Relaxed point defects in LiGe3P3 (Pbam)

Each is one defect in a periodic cell, named by the atoms that it adds and removes. Nearby atoms may have rearranged, and its site needn't be the most stable one. Unless it was free, the lattice is the bulk crystal's, which may come from another functional.

One Ge vacancy (Ge35Li12P36, charge -2), relaxed in r2SCAN:
83
Lattice="-9.9828 0 0 0 0 -10.8536 0 -15.9494 0" pbc="T T T"
Li -7.122 -9.294 -10.852
Li -2.203 -14.76 -10.847
Ge -8.757 -12.187 -10.85
P -2.057 -12.46 -9.072
P -7.112 -11.496 -9.098
Ge -1.165 -10.276 -9.081
P -6.985 -7.14 -9.055
Ge -8.779 -5.664 -9.052
P -2.919 -4.471 -9.051
Ge -3.793 -2.294 -9.054
P -1.98 -0.83 -9.051
P -7.979 -15.141 -9.038
Ge -6.24 -13.677 -9.038
P -2.984 -8.825 -9.044
P -7.937 -3.475 -9.045
Ge -9.341 -14.37 -7.293
Ge -8.509 -11.96 -7.263
Li -7.075 -9.224 -7.283
Li -7.755 -0.966 -7.256
Li -2.059 -14.756 -7.213
P -4.748 -13.988 -7.249
Ge -3.507 -11.996 -7.246
P -9.746 -9.936 -7.242
Ge -4.379 -9.607 -7.244
Li -2.892 -6.867 -7.23
Ge -5.601 -6.366 -7.236
P -0.234 -6.035 -7.249
Ge -6.47 -3.96 -7.237
Ge -1.442 -3.999 -7.239
P -5.212 -1.952 -7.232
Ge -0.556 -1.578 -7.235
P -7.987 -15.061 -5.435
Ge -6.168 -13.631 -5.429
P -2.061 -12.466 -5.422
P -7.065 -11.464 -5.427
Ge -1.174 -10.301 -5.426
P -2.984 -8.838 -5.424
P -6.993 -7.146 -5.433
Ge -8.788 -5.672 -5.433
P -2.906 -4.501 -5.432
P -7.937 -3.489 -5.432
Ge -3.773 -2.328 -5.432
P -1.986 -0.842 -5.432
Li -2.061 -14.754 -3.651
Ge -9.345 -14.372 -3.584
P -4.76 -14.003 -3.601
Ge -8.511 -11.96 -3.595
Ge -3.529 -11.999 -3.607
P -9.745 -9.933 -3.611
Ge -4.391 -9.606 -3.618
Li -7.083 -9.222 -3.575
Li -2.892 -6.862 -3.624
Ge -5.6 -6.366 -3.622
P -0.231 -6.032 -3.617
Ge -6.47 -3.959 -3.619
Ge -1.443 -3.997 -3.621
P -5.211 -1.953 -3.632
Ge -0.558 -1.576 -3.62
Li -7.754 -0.96 -3.601
P -8.014 -15.141 -1.81
Ge -6.259 -13.694 -1.814
P -2.066 -12.454 -1.791
P -7.122 -11.506 -1.75
Ge -1.169 -10.274 -1.777
P -2.992 -8.827 -1.813
P -6.987 -7.139 -1.813
Ge -8.779 -5.661 -1.81
P -2.921 -4.471 -1.814
P -7.938 -3.472 -1.817
Ge -3.793 -2.293 -1.805
P -1.98 -0.828 -1.812
P -4.793 -14.007 -0.002
Ge -3.566 -11.991 -0.004
P -9.724 -9.878 -0.003
Ge -4.398 -9.578 -0.002
Li -2.887 -6.867 -0.003
Ge -5.598 -6.354 -0.004
P -0.236 -6.024 -0.005
Ge -1.454 -3.998 -0.005
Ge -6.474 -3.938 -0.002
P -5.237 -1.915 -0.004
Ge -0.581 -1.599 -0.001
Li -7.945 -0.886 -0.002

One Ge vacancy (Ge35Li12P36, charge -4), loosely relaxed in r2SCAN:
83
Lattice="-9.9828 0 0 0 0 -10.8536 0 -15.9494 0" pbc="T T T"
Ge -0.596 -1.532 -10.851
Ge -9.367 -14.376 -10.792
Ge -3.564 -12.099 -10.835
Ge -8.433 -11.957 -10.765
Ge -4.382 -9.666 -10.846
P -4.775 -14.046 -10.691
Li -7.869 -0.941 -10.707
Li -7.116 -9.289 -10.608
Ge -8.807 -5.637 -9.05
P -2.954 -4.471 -9.057
P -7.947 -3.452 -9.052
P -7.908 -15.006 -9.046
P -2.043 -12.46 -9.041
P -7.001 -11.36 -9.035
Ge -1.15 -10.306 -9.04
P -2.979 -8.857 -9.043
P -6.999 -7.095 -9.049
Ge -3.805 -2.278 -9.048
P -2.015 -0.797 -9.043
Li -7.121 -9.274 -7.461
P -4.782 -14.04 -7.389
Li -7.891 -0.949 -7.388
Ge -9.368 -14.37 -7.299
Ge -3.566 -12.1 -7.254
Ge -8.44 -11.948 -7.312
P -9.734 -9.92 -7.214
Ge -4.38 -9.666 -7.25
Li -2.915 -6.934 -7.23
Ge -5.612 -6.352 -7.229
P -0.263 -6.017 -7.248
Ge -1.487 -3.985 -7.243
Ge -6.482 -3.935 -7.234
P -5.245 -1.911 -7.239
Ge -0.598 -1.565 -7.241
Li -2.208 -14.714 -7.12
P -7.932 -15.085 -5.453
Ge -6.056 -13.668 -5.534
P -2.064 -12.447 -5.417
P -7.006 -11.495 -5.442
Ge -1.165 -10.301 -5.419
P -3.001 -8.851 -5.413
P -7.015 -7.142 -5.437
Ge -8.805 -5.662 -5.438
P -2.958 -4.49 -5.436
P -7.965 -3.471 -5.434
Ge -3.813 -2.299 -5.431
P -2 -0.843 -5.416
Li -2.074 -14.699 -3.622
Ge -9.305 -14.345 -3.621
P -4.756 -14.032 -3.614
Ge -8.429 -11.963 -3.611
Ge -3.536 -12.024 -3.615
P -9.7 -9.944 -3.613
Ge -4.406 -9.626 -3.616
Li -7.081 -9.229 -3.613
Li -2.933 -6.912 -3.611
Ge -5.63 -6.362 -3.62
P -0.254 -6.038 -3.626
Ge -6.497 -3.953 -3.624
Ge -1.487 -4.013 -3.623
P -5.253 -1.941 -3.627
Ge -0.589 -1.609 -3.617
Li -7.856 -0.999 -3.622
P -7.934 -15.091 -1.78
P -2.058 -12.447 -1.811
P -7.003 -11.509 -1.774
Ge -1.162 -10.304 -1.807
P -2.995 -8.853 -1.812
P -7.015 -7.141 -1.813
Ge -8.804 -5.661 -1.812
P -2.951 -4.489 -1.811
P -7.963 -3.471 -1.818
Ge -3.812 -2.3 -1.818
P -2.005 -0.836 -1.83
Ge -6.053 -13.682 -1.691
Li -2.205 -14.717 -0.125
P -9.726 -9.93 -0.008
Li -2.913 -6.924 -0.003
Ge -5.614 -6.355 -0.012
P -0.261 -6.014 -0.004
Ge -1.475 -3.972 -0.004
Ge -6.481 -3.938 -0.01
P -5.242 -1.914 -0.008

One Ge vacancy (Ge35Li12P36, charge -1, atomic moments summing to 0.5 μB), relaxed in r2SCAN:
83
Lattice="-9.9828 0 0 0 0 -10.8536 0 -15.9494 0" pbc="T T T"
P -4.784 -13.993 -10.851
Li -7.116 -9.257 -10.85
P -2.037 -12.473 -9.07
P -7.115 -11.471 -9.099
Ge -1.173 -10.277 -9.078
P -6.984 -7.146 -9.053
P -2.916 -4.478 -9.053
Ge -3.798 -2.308 -9.052
P -1.984 -0.845 -9.053
P -7.925 -15.16 -8.96
Ge -6.218 -13.632 -9.035
P -2.989 -8.83 -9.047
Ge -8.779 -5.673 -9.047
P -7.931 -3.487 -9.045
Ge -9.383 -14.327 -7.3
Ge -8.518 -11.931 -7.266
Li -7.081 -9.191 -7.28
Li -2.094 -14.795 -7.212
P -4.757 -13.993 -7.239
Ge -3.496 -12.002 -7.248
P -9.754 -9.917 -7.243
Ge -4.382 -9.615 -7.25
Li -2.89 -6.854 -7.234
Ge -5.595 -6.378 -7.236
P -0.233 -6.037 -7.242
Ge -6.459 -3.975 -7.24
Ge -1.446 -4.007 -7.239
P -5.215 -1.96 -7.23
Ge -0.569 -1.595 -7.235
Li -7.781 -1.059 -7.183
P -8.016 -15.065 -5.419
Ge -6.191 -13.621 -5.432
P -2.049 -12.472 -5.425
P -7.067 -11.448 -5.436
Ge -1.184 -10.292 -5.428
P -2.995 -8.839 -5.431
P -6.988 -7.152 -5.431
Ge -8.785 -5.68 -5.43
P -2.907 -4.5 -5.43
P -7.921 -3.502 -5.431
Ge -3.782 -2.332 -5.428
P -1.989 -0.852 -5.43
Li -2.09 -14.789 -3.649
Ge -9.383 -14.3 -3.565
P -4.765 -14.002 -3.618
Ge -3.515 -12.002 -3.612
Ge -8.504 -11.912 -3.6
P -9.756 -9.906 -3.615
Ge -4.395 -9.614 -3.626
Li -7.085 -9.181 -3.586
Li -2.891 -6.852 -3.625
Ge -5.594 -6.373 -3.621
P -0.231 -6.034 -3.618
Ge -6.461 -3.971 -3.614
Ge -1.447 -4.007 -3.617
P -5.217 -1.955 -3.628
Ge -0.571 -1.599 -3.618
Li -7.803 -1.051 -3.641
P -7.955 -15.113 -1.865
Ge -6.216 -13.613 -1.814
P -2.052 -12.461 -1.794
P -7.098 -11.448 -1.768
Ge -1.181 -10.27 -1.788
P -3.004 -8.83 -1.818
P -6.982 -7.142 -1.812
Ge -8.778 -5.671 -1.811
P -2.919 -4.477 -1.81
P -7.931 -3.485 -1.813
Ge -3.8 -2.306 -1.804
P -1.984 -0.846 -1.81
Li -2.214 -14.797 -0.002
Ge -8.716 -12.11 -0.024
Ge -3.539 -11.988 -0.001
P -9.735 -9.871 -0.009
Ge -4.397 -9.587 -0.003
Li -2.887 -6.855 -0.006
Ge -5.594 -6.363 0
P -0.231 -6.03 -0.004
Ge -6.469 -3.952 0
Ge -1.45 -4.006 -0.003
P -5.237 -1.929 -0.001
Ge -0.577 -1.609 -0.001
Li -7.927 -0.911 -0.001

One Ge vacancy (Ge35Li12P36, charge -3, atomic moments summing to 0.5 μB), loosely relaxed in r2SCAN:
83
Lattice="-9.9828 0 0 0 0 -10.8536 0 -15.9494 0" pbc="T T T"
P -9.743 -9.954 -10.851
Ge -9.299 -14.281 -10.803
Ge -3.643 -12.109 -10.822
Ge -8.355 -11.898 -10.759
Ge -4.396 -9.656 -10.849
Li -2.901 -6.937 -10.847
Li -7.89 -0.985 -10.779
P -4.867 -14.07 -10.689
Li -7.122 -9.212 -10.627
P -7.909 -15.054 -9.069
P -6.996 -7.07 -9.05
Ge -8.805 -5.617 -9.05
P -2.961 -4.471 -9.053
P -7.931 -3.44 -9.052
P -2.108 -12.493 -9.042
P -6.93 -11.267 -9.04
Ge -1.175 -10.355 -9.04
P -2.986 -8.882 -9.037
Ge -3.803 -2.272 -9.049
P -1.998 -0.809 -9.047
P -4.817 -14.072 -7.364
Li -7.125 -9.198 -7.445
Ge -9.271 -14.27 -7.315
Ge -8.347 -11.886 -7.321
Li -7.891 -0.98 -7.34
Ge -3.614 -12.113 -7.245
P -9.747 -9.953 -7.221
Ge -4.395 -9.673 -7.24
Li -2.905 -6.943 -7.23
Ge -5.603 -6.343 -7.226
P -0.251 -6.015 -7.245
Ge -1.489 -3.997 -7.242
Ge -6.472 -3.928 -7.231
P -5.242 -1.901 -7.243
Ge -0.599 -1.593 -7.24
Li -2.197 -14.717 -7.143
Ge -6.065 -13.679 -5.507
P -7.949 -15.07 -5.445
P -2.081 -12.488 -5.428
P -6.979 -11.488 -5.415
Ge -1.175 -10.347 -5.423
P -2.992 -8.879 -5.416
P -7.011 -7.132 -5.436
Ge -8.8 -5.65 -5.432
P -2.953 -4.481 -5.433
P -7.952 -3.463 -5.431
Ge -3.806 -2.29 -5.439
P -1.989 -0.838 -5.423
Li -2.081 -14.72 -3.622
Ge -9.344 -14.319 -3.631
P -4.754 -14.067 -3.613
Ge -3.54 -12.054 -3.612
Ge -8.444 -11.957 -3.614
P -9.734 -9.964 -3.605
Ge -4.396 -9.645 -3.617
Li -7.086 -9.204 -3.608
Li -2.916 -6.927 -3.613
Ge -5.618 -6.36 -3.622
P -0.251 -6.029 -3.626
Ge -1.481 -4.007 -3.623
Ge -6.481 -3.948 -3.625
P -5.238 -1.93 -3.625
Ge -0.588 -1.607 -3.619
Li -7.867 -1.019 -3.627
P -7.959 -15.076 -1.807
P -2.104 -12.49 -1.783
P -6.987 -11.501 -1.802
Ge -1.179 -10.354 -1.792
P -2.985 -8.879 -1.807
P -7.01 -7.13 -1.815
Ge -8.798 -5.649 -1.818
P -2.953 -4.481 -1.818
P -7.949 -3.463 -1.823
Ge -3.808 -2.291 -1.809
P -1.997 -0.833 -1.824
Ge -6.073 -13.689 -1.724
Li -2.228 -14.724 -0.083
Ge -5.603 -6.347 -0.015
P -0.251 -6.01 -0.006
Ge -1.488 -3.99 -0.004
Ge -6.471 -3.931 -0.014
P -5.242 -1.904 -0.006
Ge -0.604 -1.583 -0.001

One P vacancy (Ge36Li12P35, charge +1), relaxed in r2SCAN:
83
Lattice="-9.9828 0 0 0 0 -10.8536 0 -15.9494 0" pbc="T T T"
P -9.75 -9.869 -10.852
Li -2.255 -14.862 -10.805
Ge -9.388 -14.158 -10.843
P -4.836 -14.041 -10.79
Ge -3.563 -12.05 -10.826
Ge -8.427 -11.81 -10.841
Li -7.079 -9.072 -10.827
Li -2.869 -6.869 -10.849
Ge -6.433 -3.967 -10.846
Ge -0.594 -1.622 -10.847
P -2.059 -12.502 -9.051
Ge -6.438 -13.739 -9.022
P -6.957 -11.399 -9.04
Ge -1.184 -10.311 -9.048
P -2.993 -8.863 -9.048
P -6.982 -7.11 -9.05
Ge -8.783 -5.64 -9.049
P -2.937 -4.482 -9.049
P -7.907 -3.468 -9.048
Ge -3.807 -2.307 -9.047
P -1.987 -0.86 -9.048
Li -2.234 -14.868 -7.284
Ge -9.364 -14.153 -7.293
P -4.825 -14.039 -7.279
Ge -3.532 -12.046 -7.251
Li -7.064 -9.076 -7.265
Ge -8.431 -11.807 -7.247
P -9.748 -9.863 -7.243
Ge -4.379 -9.632 -7.234
Li -2.867 -6.871 -7.246
Ge -5.572 -6.364 -7.237
P -0.229 -6.015 -7.242
Ge -6.435 -3.964 -7.242
Ge -1.474 -4.009 -7.239
P -5.232 -1.927 -7.239
Ge -0.59 -1.623 -7.244
Li -7.913 -1.271 -6.944
P -8.047 -15.014 -5.494
P -1.98 -12.539 -5.489
Ge -6.168 -13.605 -5.436
P -6.997 -11.411 -5.405
Ge -1.168 -10.324 -5.444
P -2.968 -8.872 -5.43
P -6.983 -7.119 -5.435
Ge -8.791 -5.659 -5.427
P -2.935 -4.475 -5.429
P -7.892 -3.495 -5.423
Ge -3.801 -2.299 -5.431
P -1.984 -0.847 -5.439
Li -2.174 -14.892 -3.626
Ge -9.466 -14.235 -3.616
P -4.769 -14.07 -3.617
Ge -3.435 -12.104 -3.621
Ge -8.478 -11.889 -3.615
P -9.752 -9.912 -3.62
Ge -4.342 -9.677 -3.631
Li -7.062 -9.102 -3.628
Li -2.862 -6.884 -3.62
Ge -5.575 -6.375 -3.621
P -0.236 -6.019 -3.62
Ge -6.42 -3.964 -3.62
Ge -1.469 -4.004 -3.619
P -5.227 -1.926 -3.618
Ge -0.593 -1.614 -3.617
Li -7.9 -1.092 -3.621
P -8.026 -15.019 -1.752
Ge -6.16 -13.608 -1.792
P -2.009 -12.533 -1.758
P -6.99 -11.416 -1.823
Ge -1.174 -10.319 -1.802
P -2.979 -8.876 -1.811
P -6.984 -7.123 -1.815
Ge -8.79 -5.661 -1.812
P -2.934 -4.475 -1.814
P -7.887 -3.498 -1.819
Ge -3.8 -2.299 -1.805
P -1.989 -0.84 -1.804
Li -7.917 -1.286 -0.297
Ge -4.39 -9.624 -0.009
Ge -5.574 -6.368 -0.001
P -0.23 -6.017 -0.002
Ge -1.473 -4.009 -0.001
P -5.234 -1.928 -0.002

One P vacancy (Ge36Li12P35, charge -1), loosely relaxed in r2SCAN:
83
Lattice="-9.9828 0 0 0 0 -10.8536 0 -15.9494 0" pbc="T T T"
Ge -0.585 -1.599 -10.851
Ge -9.285 -14.353 -10.819
Ge -8.517 -11.917 -10.812
Li -7.103 -9.187 -10.829
P -5.22 -1.925 -10.842
Li -7.861 -1.05 -10.729
Ge -6.142 -13.753 -9.255
P -2.333 -12.563 -9.247
Ge -1.304 -10.426 -9.141
P -3.016 -8.869 -9.087
P -6.999 -7.123 -9.057
Ge -8.794 -5.647 -9.052
P -1.996 -0.833 -9.053
P -7.055 -11.527 -8.998
P -2.933 -4.49 -9.048
P -7.923 -3.471 -9.045
Ge -3.79 -2.311 -9.04
P -8.04 -15.089 -8.908
P -4.817 -14.063 -7.253
Ge -3.62 -12.057 -7.317
P -9.826 -10.023 -7.327
Ge -4.427 -9.631 -7.284
Li -7.135 -9.186 -7.312
Li -2.874 -6.89 -7.267
Li -2.191 -14.804 -7.217
Ge -8.522 -11.998 -7.216
Ge -5.595 -6.371 -7.242
P -0.238 -6.021 -7.242
Ge -6.455 -3.958 -7.234
Ge -1.471 -4.004 -7.237
P -5.223 -1.936 -7.233
Ge -0.6 -1.598 -7.229
Li -7.88 -1.101 -7.192
Ge -9.439 -14.36 -7.115
P -2.094 -12.495 -5.524
Ge -1.206 -10.342 -5.489
P -3.003 -8.861 -5.484
Ge -6.155 -13.659 -5.389
P -7.044 -11.479 -5.411
P -7.006 -7.134 -5.447
Ge -8.79 -5.646 -5.434
P -2.934 -4.485 -5.426
P -7.928 -3.469 -5.434
Ge -3.797 -2.305 -5.418
P -1.991 -0.841 -5.413
P -7.961 -15.114 -5.33
Ge -3.516 -11.996 -3.711
P -9.741 -9.96 -3.673
Ge -4.392 -9.601 -3.668
Li -2.892 -6.859 -3.684
Li -2.073 -14.729 -3.635
Ge -8.438 -11.937 -3.555
Li -7.097 -9.126 -3.621
Ge -5.603 -6.363 -3.633
P -0.237 -6.018 -3.625
Ge -6.463 -3.951 -3.622
Ge -1.47 -4 -3.615
P -5.227 -1.931 -3.613
Ge -0.587 -1.594 -3.595
P -4.741 -13.973 -3.519
Li -7.83 -1.062 -3.471
Ge -9.188 -14.355 -3.405
P -2.064 -12.45 -1.894
Ge -1.193 -10.293 -1.859
P -2.98 -8.8 -1.872
P -7.004 -7.115 -1.822
Ge -8.795 -5.637 -1.815
P -2.938 -4.482 -1.81
P -7.926 -3.459 -1.816
Ge -3.799 -2.302 -1.802
P -2.002 -0.825 -1.795
P -7.046 -11.342 -1.735
P -7.686 -14.981 -1.611
Ge -5.828 -13.362 -1.451
Ge -3.759 -12.02 -0.297
Li -1.907 -14.689 -0.054
Ge -4.405 -9.536 -0.089
P -9.81 -9.939 -0.007
Li -2.885 -6.868 -0.015
Ge -5.6 -6.361 -0.011
P -0.239 -6.02 -0.008
Ge -1.469 -4.002 -0.001
Ge -6.461 -3.943 -0.003

One P vacancy (Ge36Li12P35, charge -3), relaxed in r2SCAN:
83
Lattice="-9.9828 0 0 0 0 -10.8536 0 -15.9494 0" pbc="T T T"
Li -1.954 -14.58 -10.851
P -9.748 -9.933 -10.852
Li -7.018 -9.317 -10.852
Ge -4.308 -9.642 -10.85
Li -2.909 -6.932 -10.848
Ge -5.973 -13.661 -9.39
P -2.091 -12.459 -9.079
P -7.047 -11.498 -9.053
P -7.011 -7.136 -9.052
Ge -8.802 -5.653 -9.051
P -2.032 -0.801 -9.059
P -7.946 -15.043 -9.021
Ge -1.17 -10.329 -9.034
P -2.954 -8.835 -9.035
P -2.949 -4.478 -9.049
P -7.954 -3.465 -9.048
Ge -3.813 -2.295 -9.048
P -4.776 -14.024 -7.28
Ge -8.495 -11.961 -7.256
Ge -3.531 -12.038 -7.262
Ge -4.379 -9.625 -7.26
Li -7.08 -9.23 -7.287
Li -7.879 -1.008 -7.298
Li -2.146 -14.686 -7.19
Ge -9.391 -14.348 -7.245
P -9.71 -9.919 -7.219
Li -2.894 -6.903 -7.228
Ge -5.612 -6.364 -7.242
P -0.253 -6.014 -7.241
Ge -6.486 -3.953 -7.24
Ge -1.477 -3.983 -7.242
P -5.249 -1.932 -7.24
Ge -0.619 -1.554 -7.242
P -7.966 -15.095 -5.428
Ge -6.109 -13.664 -5.429
P -2.071 -12.438 -5.426
P -7.033 -11.501 -5.432
Ge -1.167 -10.286 -5.426
P -2.999 -8.843 -5.43
P -7.005 -7.143 -5.437
Ge -8.797 -5.661 -5.431
P -2.944 -4.479 -5.434
P -7.951 -3.475 -5.431
Ge -3.814 -2.297 -5.428
P -2.023 -0.816 -5.429
Li -2.144 -14.686 -3.654
Ge -9.385 -14.352 -3.619
P -4.769 -14.021 -3.574
Ge -8.493 -11.955 -3.607
Ge -3.531 -12.032 -3.598
P -9.719 -9.907 -3.634
Ge -4.378 -9.622 -3.603
Li -7.078 -9.248 -3.568
Li -2.896 -6.908 -3.626
Ge -5.612 -6.376 -3.621
P -0.255 -6.016 -3.625
Ge -6.482 -3.957 -3.619
Ge -1.479 -3.984 -3.619
P -5.25 -1.932 -3.622
Ge -0.622 -1.554 -3.609
Li -7.89 -1.018 -3.566
P -7.945 -15.05 -1.834
P -2.083 -12.454 -1.78
P -7.047 -11.506 -1.801
Ge -1.174 -10.322 -1.821
P -2.961 -8.831 -1.813
P -7.009 -7.143 -1.816
Ge -8.801 -5.66 -1.813
P -2.95 -4.478 -1.815
P -7.954 -3.472 -1.819
Ge -3.813 -2.295 -1.811
P -2.033 -0.799 -1.8
Ge -5.97 -13.667 -1.466
Ge -9.331 -14.366 -0.003
Ge -3.734 -12.197 -0.005
Ge -8.51 -11.947 -0.003
Ge -5.602 -6.389 -0.005
P -0.258 -6.015 -0.006
Ge -1.482 -3.985 -0.004
Ge -6.481 -3.95 -0.003
P -5.245 -1.92 -0.004
Ge -0.615 -1.56 -0.001
Li -7.889 -0.975 0.001

One P vacancy (Ge36Li12P35, charge -2, atomic moments summing to 0.6 μB), relaxed in r2SCAN:
83
Lattice="-9.9828 0 0 0 0 -10.8536 0 -15.9494 0" pbc="T T T"
Ge -9.324 -14.362 -10.841
Ge -8.522 -11.935 -10.836
P -5.231 -1.921 -10.848
Ge -0.596 -1.582 -10.848
Li -7.872 -1.021 -10.773
Ge -6.085 -13.732 -9.317
P -2.207 -12.505 -9.163
Ge -1.239 -10.373 -9.089
P -2.988 -8.846 -9.062
P -6.998 -7.13 -9.056
P -2.012 -0.823 -9.052
P -8.016 -15.073 -8.962
P -7.052 -11.526 -9.03
Ge -8.789 -5.649 -9.048
P -2.938 -4.488 -9.047
P -7.937 -3.464 -9.044
Ge -3.801 -2.307 -9.042
P -4.802 -14.045 -7.271
Ge -3.578 -12.046 -7.294
P -9.766 -9.969 -7.275
Ge -4.408 -9.628 -7.276
Li -7.111 -9.207 -7.316
Li -2.879 -6.897 -7.257
Li -2.173 -14.758 -7.205
Ge -9.428 -14.35 -7.176
Ge -8.509 -11.981 -7.236
Ge -5.6 -6.369 -7.241
P -0.24 -6.017 -7.239
Ge -6.464 -3.954 -7.237
Ge -1.473 -3.997 -7.236
P -5.231 -1.933 -7.234
Ge -0.606 -1.581 -7.231
Li -7.882 -1.067 -7.227
P -2.086 -12.465 -5.478
Ge -1.188 -10.314 -5.463
P -3.003 -8.851 -5.463
P -7.97 -15.106 -5.381
Ge -6.136 -13.664 -5.409
P -7.042 -11.495 -5.421
P -7.001 -7.139 -5.44
Ge -8.786 -5.651 -5.433
P -2.935 -4.485 -5.424
P -7.934 -3.469 -5.434
Ge -3.802 -2.304 -5.42
P -2.004 -0.832 -5.418
Ge -3.522 -12.007 -3.656
P -9.731 -9.933 -3.659
Li -2.89 -6.876 -3.668
Li -2.103 -14.705 -3.628
Ge -8.473 -11.949 -3.583
Ge -4.385 -9.605 -3.638
Li -7.089 -9.178 -3.6
Ge -5.603 -6.367 -3.627
P -0.238 -6.016 -3.625
Ge -6.47 -3.951 -3.619
Ge -1.469 -3.993 -3.613
P -5.234 -1.931 -3.614
Ge -0.6 -1.574 -3.597
Ge -9.302 -14.36 -3.519
P -4.753 -13.993 -3.548
Li -7.856 -1.044 -3.507
P -2.072 -12.439 -1.839
P -7.054 -11.424 -1.769
Ge -1.184 -10.297 -1.842
P -2.968 -8.802 -1.848
P -6.999 -7.129 -1.819
Ge -8.79 -5.648 -1.814
P -2.94 -4.481 -1.809
P -7.936 -3.463 -1.816
Ge -3.803 -2.299 -1.802
P -2.015 -0.813 -1.791
P -7.834 -15.026 -1.729
Ge -5.908 -13.512 -1.461
Ge -3.749 -12.101 -0.16
Li -1.94 -14.642 -0.019
P -9.777 -9.932 -0.004
Ge -4.353 -9.582 -0.05
Li -7.062 -9.242 -0.006
Li -2.89 -6.89 -0.011
Ge -5.593 -6.373 -0.008
P -0.239 -6.017 -0.005
Ge -1.471 -3.997 0
Ge -6.468 -3.945 0.001

One interstitial Ge atom (Ge37Li12P36, charge +2), loosely relaxed in r2SCAN:
85
Lattice="-9.9828 0 0 0 0 -10.8536 0 -15.9494 0" pbc="T T T"
Ge -1.558 -14.332 -10.829
Ge -9.063 -14.162 -10.839
P -4.798 -13.846 -10.841
Ge -8.357 -11.78 -10.842
Ge -3.56 -11.841 -10.849
P -9.67 -9.839 -10.842
Ge -4.351 -9.445 -10.844
Li -2.803 -6.781 -10.848
P -2.029 -12.408 -9.11
P -6.912 -7.11 -9.052
Ge -8.716 -5.655 -9.055
P -2.828 -4.525 -9.057
P -1.889 -0.899 -9.053
P -7.924 -15.065 -8.998
Ge -6.157 -13.555 -8.989
P -6.974 -11.372 -8.977
Ge -1.111 -10.233 -9.042
P -2.917 -8.786 -9.024
P -7.858 -3.472 -9.046
Ge -3.719 -2.379 -9.032
Li -2.064 -14.879 -7.174
Ge -9.368 -14.275 -7.223
P -4.705 -14.019 -7.227
Ge -3.446 -12.021 -7.206
Ge -8.474 -11.883 -7.211
P -9.7 -9.875 -7.213
Ge -4.318 -9.599 -7.235
Li -7.033 -9.074 -7.232
Li -2.797 -6.829 -7.205
Ge -5.503 -6.359 -7.248
P -0.147 -6.055 -7.245
Ge -6.379 -3.963 -7.247
Ge -1.376 -4.044 -7.237
P -5.148 -1.944 -7.248
Ge -0.498 -1.652 -7.214
Li -7.804 -1.159 -7.172
P -7.969 -15.056 -5.417
Ge -6.135 -13.615 -5.417
P -1.961 -12.494 -5.412
P -6.989 -11.431 -5.412
Ge -1.142 -10.287 -5.416
P -2.935 -8.835 -5.418
P -6.896 -7.118 -5.439
Ge -8.707 -5.667 -5.441
P -2.854 -4.517 -5.441
P -7.843 -3.486 -5.439
Ge -3.73 -2.348 -5.439
P -1.923 -0.892 -5.439
Li -2.068 -14.883 -3.687
Ge -0.499 -1.663 -3.657
Li -7.807 -1.16 -3.7
Ge -9.371 -14.271 -3.619
P -4.711 -14.015 -3.6
Ge -3.456 -12.012 -3.626
Ge -8.473 -11.882 -3.617
P -9.701 -9.874 -3.618
Ge -4.324 -9.583 -3.607
Li -7.031 -9.071 -3.636
Li -2.798 -6.827 -3.636
Ge -5.502 -6.356 -3.623
P -0.145 -6.058 -3.636
Ge -1.379 -4.052 -3.638
Ge -6.38 -3.963 -3.625
P -5.147 -1.947 -3.632
P -7.933 -15.059 -1.833
Ge -6.161 -13.554 -1.837
P -6.971 -11.372 -1.845
Ge -1.115 -10.226 -1.792
P -2.922 -8.777 -1.808
P -6.907 -7.108 -1.826
Ge -8.715 -5.655 -1.825
P -2.83 -4.536 -1.824
P -7.856 -3.472 -1.83
Ge -3.718 -2.389 -1.847
P -1.894 -0.906 -1.829
P -2.028 -12.399 -1.725
Li -3.533 -15.944 -0.02
Li -7.042 -8.986 -0.012
Ge -5.513 -6.349 -0.005
P -0.144 -6.057 -0.014
Ge -6.419 -3.972 -0.007
Ge -1.371 -4.048 -0.013
P -5.13 -1.986 -0.015
Ge -0.496 -1.67 -0.012
Li -7.807 -1.17 -0.034
